Relaxed structures: GeBiTe2Se

Biaxial strain was applied to GeBiTe2Se in the (001) plane. Positive strain is tensile. Indices refer to the conventional cell of the ordered crystal (C2). On the hexagonal axes of the simpler crystal in which Te and Se aren't told apart, (001) is of the type {0001}. The atoms and the rest of the lattice relaxed, so that the only stress is the imposed one.

GeBiTe2Se (C2), relaxed in LDA (VASP):
{"group": "C2", "cell": {"a": 7.171, "b": 12.267, "c": 6.853, "beta": 90.03}, "sites": [["Bi", "2a", 0, 0.3328, 0], ["Bi", "2a", 0, 0.6703, 0], ["Ge", "4c", 0.0071, 0.9965, 0.8246], ["Se", "4c", 0.1699, 0.8335, 0.7372], ["Te", "4c", 0.164, 0.4984, 0.7017], ["Te", "4c", 0.1736, 0.1701, 0.6974]]}

GeBiTe2Se (C2), relaxed in BEEF-vdW (VASP):
{"group": "C2", "cell": {"a": 7.359, "b": 12.643, "c": 7.688, "beta": 90.09}, "sites": [["Bi", "2a", 0, 0.3343, 0], ["Bi", "2a", 0, 0.6706, 0], ["Ge", "4c", 0.0061, 0.9958, 0.8408], ["Se", "4c", 0.1676, 0.8357, 0.7616], ["Te", "4c", 0.1663, 0.4996, 0.7307], ["Te", "4c", 0.1705, 0.1664, 0.7261]]}

GeBiTe2Se (C2), relaxed in HSE06+D3(BJ) (our DFT code):
{"group": "C2", "cell": {"a": 7.11, "b": 12.19, "c": 6.899, "beta": 90.06}, "sites": [["Bi", "2a", 0, 0.33, 0], ["Bi", "2a", 0, 0.667, 0], ["Ge", "4c", 0.0076, 0.0036, 0.1732], ["Se", "4c", 0.1693, 0.1657, 0.262], ["Te", "4c", 0.165, 0.5015, 0.2932], ["Te", "4c", 0.1735, 0.8307, 0.2991]]}

GeBiTe2Se (C2), -1% biaxial strain in the (001) plane, relaxed in r2SCAN+D3(BJ) (our DFT code):
{"group": "C2", "cell": {"a": 7.138, "b": 12.26, "c": 7.303, "beta": 90.36}, "sites": [["Bi", "2a", 0, 0.3298, 0], ["Bi", "2a", 0, 0.6665, 0], ["Ge", "4c", 0.0077, 0.0038, 0.1646], ["Se", "4c", 0.1701, 0.1652, 0.2495], ["Te", "4c", 0.1671, 0.501, 0.2819], ["Te", "4c", 0.1737, 0.8319, 0.287]]}

GeBiTe2Se (C2), -1% biaxial strain in the (001) plane, relaxed in rVV10 (our DFT code):
{"group": "C2", "cell": {"a": 7.298, "b": 12.493, "c": 7.179, "beta": 90.05}, "sites": [["Bi", "2a", 0, 0.3299, 0], ["Bi", "2a", 0, 0.6669, 0], ["Ge", "4c", 0.007, 0.0037, 0.1718], ["Se", "4c", 0.1697, 0.1664, 0.2596], ["Te", "4c", 0.1642, 0.5014, 0.2925], ["Te", "4c", 0.1736, 0.8301, 0.2965]]}

GeBiTe2Se (C2), -1% biaxial strain in the (001) plane, relaxed in LDA (VASP):
{"group": "C2", "cell": {"a": 7.099, "b": 12.144, "c": 6.927, "beta": 90.08}, "sites": [["Bi", "2a", 0, 0.33, 0], ["Bi", "2a", 0, 0.6674, 0], ["Ge", "4c", 0.0073, 0.0031, 0.1737], ["Se", "4c", 0.1708, 0.1674, 0.2621], ["Te", "4c", 0.163, 0.5018, 0.2983], ["Te", "4c", 0.175, 0.829, 0.3032]]}

GeBiTe2Se (C2), -1% biaxial strain in the (001) plane, relaxed in HSE06+D3(BJ) (our DFT code):
{"group": "C2", "cell": {"a": 7.038, "b": 12.068, "c": 6.963, "beta": 90.24}, "sites": [["Bi", "2a", 0, 0.3302, 0], ["Bi", "2a", 0, 0.6673, 0], ["Ge", "4c", 0.0081, 0.0033, 0.1718], ["Se", "4c", 0.1707, 0.1665, 0.2617], ["Te", "4c", 0.1644, 0.5016, 0.2935], ["Te", "4c", 0.1754, 0.8298, 0.3001]]}

GeBiTe2Se (C2), -0.5% biaxial strain in the (001) plane, relaxed in r2SCAN+D3(BJ) (our DFT code):
{"group": "C2", "cell": {"a": 7.174, "b": 12.322, "c": 7.272, "beta": 90.29}, "sites": [["Bi", "2a", 0, 0.3296, 0], ["Bi", "2a", 0, 0.6664, 0], ["Ge", "4c", 0.0075, 0.0039, 0.1652], ["Se", "4c", 0.1695, 0.1648, 0.2495], ["Te", "4c", 0.1674, 0.5009, 0.2816], ["Te", "4c", 0.1729, 0.8324, 0.2865]]}

GeBiTe2Se (C2), -0.5% biaxial strain in the (001) plane, relaxed in rVV10 (our DFT code):
{"group": "C2", "cell": {"a": 7.335, "b": 12.557, "c": 7.142, "beta": 90.03}, "sites": [["Bi", "2a", 0, 0.3332, 0], ["Bi", "2a", 0, 0.6703, 0], ["Ge", "4c", 0.0068, 0.9962, 0.8275], ["Se", "4c", 0.1691, 0.834, 0.7401], ["Te", "4c", 0.1646, 0.4986, 0.7076], ["Te", "4c", 0.1728, 0.1694, 0.7038]]}

GeBiTe2Se (C2), -0.5% biaxial strain in the (001) plane, relaxed in LDA (VASP):
{"group": "C2", "cell": {"a": 7.135, "b": 12.205, "c": 6.89, "beta": 90.09}, "sites": [["Bi", "2a", 0, 0.3298, 0], ["Bi", "2a", 0, 0.6673, 0], ["Ge", "4c", 0.0074, 0.0033, 0.1745], ["Se", "4c", 0.1706, 0.167, 0.2624], ["Te", "4c", 0.1638, 0.5017, 0.2982], ["Te", "4c", 0.1746, 0.8295, 0.303]]}

GeBiTe2Se (C2), -0.5% biaxial strain in the (001) plane, relaxed in HSE06+D3(BJ) (our DFT code):
{"group": "C2", "cell": {"a": 7.074, "b": 12.129, "c": 6.93, "beta": 90.09}, "sites": [["Bi", "2a", 0, 0.3301, 0], ["Bi", "2a", 0, 0.6671, 0], ["Ge", "4c", 0.0077, 0.0034, 0.1725], ["Se", "4c", 0.1698, 0.1661, 0.2619], ["Te", "4c", 0.1644, 0.5015, 0.2934], ["Te", "4c", 0.1741, 0.8303, 0.2996]]}

GeBiTe2Se (C2), +0.5% biaxial strain in the (001) plane, relaxed in r2SCAN+D3(BJ) (our DFT code):
{"group": "C2", "cell": {"a": 7.246, "b": 12.446, "c": 7.21, "beta": 90.15}, "sites": [["Bi", "2a", 0, 0.3294, 0], ["Bi", "2a", 0, 0.6661, 0], ["Ge", "4c", 0.0073, 0.0042, 0.1664], ["Se", "4c", 0.1683, 0.164, 0.2496], ["Te", "4c", 0.1683, 0.5008, 0.2812], ["Te", "4c", 0.1713, 0.8333, 0.2857]]}

GeBiTe2Se (C2), +0.5% biaxial strain in the (001) plane, relaxed in rVV10 (our DFT code):
{"group": "C2", "cell": {"a": 7.408, "b": 12.683, "c": 7.072, "beta": 90.15}, "sites": [["Bi", "2a", 0, 0.3334, 0], ["Bi", "2a", 0, 0.6705, 0], ["Ge", "4c", 0.0066, 0.9959, 0.8259], ["Se", "4c", 0.168, 0.8348, 0.7395], ["Te", "4c", 0.1653, 0.4988, 0.7075], ["Te", "4c", 0.1714, 0.1686, 0.7044]]}

GeBiTe2Se (C2), +0.5% biaxial strain in the (001) plane, relaxed in LDA (VASP):
{"group": "C2", "cell": {"a": 7.206, "b": 12.328, "c": 6.817, "beta": 90.1}, "sites": [["Bi", "2a", 0, 0.333, 0], ["Bi", "2a", 0, 0.6705, 0], ["Ge", "4c", 0.0069, 0.9963, 0.8238], ["Se", "4c", 0.1693, 0.8339, 0.7369], ["Te", "4c", 0.1644, 0.4984, 0.7017], ["Te", "4c", 0.1728, 0.1696, 0.6977]]}

GeBiTe2Se (C2), +0.5% biaxial strain in the (001) plane, relaxed in HSE06+D3(BJ) (our DFT code):
{"group": "C2", "cell": {"a": 7.145, "b": 12.251, "c": 6.868, "beta": 90.05}, "sites": [["Bi", "2a", 0, 0.3299, 0], ["Bi", "2a", 0, 0.6669, 0], ["Ge", "4c", 0.0076, 0.0038, 0.1738], ["Se", "4c", 0.169, 0.1653, 0.262], ["Te", "4c", 0.1658, 0.5014, 0.293], ["Te", "4c", 0.173, 0.8312, 0.2986]]}

GeBiTe2Se (C2), +1% biaxial strain in the (001) plane, relaxed in r2SCAN+D3(BJ) (our DFT code):
{"group": "C2", "cell": {"a": 7.282, "b": 12.508, "c": 7.178, "beta": 90.08}, "sites": [["Bi", "2a", 0, 0.3293, 0], ["Bi", "2a", 0, 0.666, 0], ["Ge", "4c", 0.0071, 0.0043, 0.167], ["Se", "4c", 0.1678, 0.1636, 0.2497], ["Te", "4c", 0.1687, 0.5008, 0.281], ["Te", "4c", 0.1706, 0.8337, 0.2852]]}

GeBiTe2Se (C2), +1% biaxial strain in the (001) plane, relaxed in rVV10 (our DFT code):
{"group": "C2", "cell": {"a": 7.445, "b": 12.746, "c": 7.036, "beta": 90.21}, "sites": [["Bi", "2a", 0, 0.3335, 0], ["Bi", "2a", 0, 0.6706, 0], ["Ge", "4c", 0.0064, 0.9957, 0.8252], ["Se", "4c", 0.1675, 0.8352, 0.7392], ["Te", "4c", 0.1656, 0.4988, 0.7075], ["Te", "4c", 0.1707, 0.1682, 0.7047]]}

GeBiTe2Se (C2), +1% biaxial strain in the (001) plane, relaxed in LDA (VASP):
{"group": "C2", "cell": {"a": 7.242, "b": 12.389, "c": 6.78, "beta": 90.15}, "sites": [["Bi", "2a", 0, 0.3331, 0], ["Bi", "2a", 0, 0.6706, 0], ["Ge", "4c", 0.0068, 0.9962, 0.823], ["Se", "4c", 0.1689, 0.8343, 0.7366], ["Te", "4c", 0.1648, 0.4985, 0.7017], ["Te", "4c", 0.172, 0.1692, 0.6981]]}

GeBiTe2Se (C2), +1% biaxial strain in the (001) plane, relaxed in BEEF-vdW (VASP):
{"group": "C2", "cell": {"a": 7.433, "b": 12.77, "c": 7.625, "beta": 90.21}, "sites": [["Bi", "2a", 0, 0.3346, 0], ["Bi", "2a", 0, 0.6708, 0], ["Ge", "4c", 0.0059, 0.9956, 0.8396], ["Se", "4c", 0.1665, 0.8365, 0.7616], ["Te", "4c", 0.1672, 0.4997, 0.7311], ["Te", "4c", 0.1691, 0.1655, 0.7267]]}

GeBiTe2Se (C2), +1% biaxial strain in the (001) plane, relaxed in HSE06+D3(BJ) (our DFT code):
{"group": "C2", "cell": {"a": 7.18, "b": 12.312, "c": 6.836, "beta": 90.01}, "sites": [["Bi", "2a", 0, 0.3298, 0], ["Bi", "2a", 0, 0.6668, 0], ["Ge", "4c", 0.0075, 0.0039, 0.1745], ["Se", "4c", 0.1685, 0.1649, 0.2621], ["Te", "4c", 0.1663, 0.5013, 0.2928], ["Te", "4c", 0.1723, 0.8316, 0.2982]]}

GeBiTe2Se (C2), +1% biaxial strain in the (001) plane, other dimensions held, relaxed in r2SCAN+D3(BJ) (our DFT code):
{"group": "C2", "cell": {"a": 7.282, "b": 12.508, "c": 7.241, "beta": 90.22}, "sites": [["Bi", "2a", 0, 0.3292, 0], ["Bi", "2a", 0, 0.6659, 0], ["Ge", "4c", 0.0074, 0.0043, 0.1657], ["Se", "4c", 0.1683, 0.1636, 0.2475], ["Te", "4c", 0.1694, 0.5007, 0.279], ["Te", "4c", 0.1712, 0.8338, 0.2834]]}

GeBiTe2Se (C2), +1% biaxial strain in the (001) plane, other dimensions held, relaxed in rVV10 (our DFT code):
{"group": "C2", "cell": {"a": 7.445, "b": 12.746, "c": 7.107, "beta": 90.09}, "sites": [["Bi", "2a", 0, 0.3336, 0], ["Bi", "2a", 0, 0.6707, 0], ["Ge", "4c", 0.0066, 0.9957, 0.8267], ["Se", "4c", 0.168, 0.8352, 0.7417], ["Te", "4c", 0.1662, 0.4989, 0.7097], ["Te", "4c", 0.1711, 0.168, 0.7067]]}

GeBiTe2Se (C2), +1% biaxial strain in the (001) plane, other dimensions held, relaxed in LDA (VASP):
{"group": "C2", "cell": {"a": 7.242, "b": 12.389, "c": 6.853, "beta": 90.02}, "sites": [["Bi", "2a", 0, 0.3332, 0], ["Bi", "2a", 0, 0.6707, 0], ["Ge", "4c", 0.007, 0.9962, 0.8247], ["Se", "4c", 0.1694, 0.8343, 0.7396], ["Te", "4c", 0.1654, 0.4986, 0.7042], ["Te", "4c", 0.1724, 0.1689, 0.7004]]}

GeBiTe2Se (C2), +1% biaxial strain in the (001) plane, other dimensions held, relaxed in HSE06+D3(BJ) (our DFT code):
{"group": "C2", "cell": {"a": 7.18, "b": 12.312, "c": 6.9, "beta": 90.09}, "sites": [["Bi", "2a", 0, 0.3297, 0], ["Bi", "2a", 0, 0.6667, 0], ["Ge", "4c", 0.0076, 0.0039, 0.1731], ["Se", "4c", 0.1689, 0.1649, 0.2598], ["Te", "4c", 0.1666, 0.5012, 0.2909], ["Te", "4c", 0.1726, 0.8318, 0.2963]]}
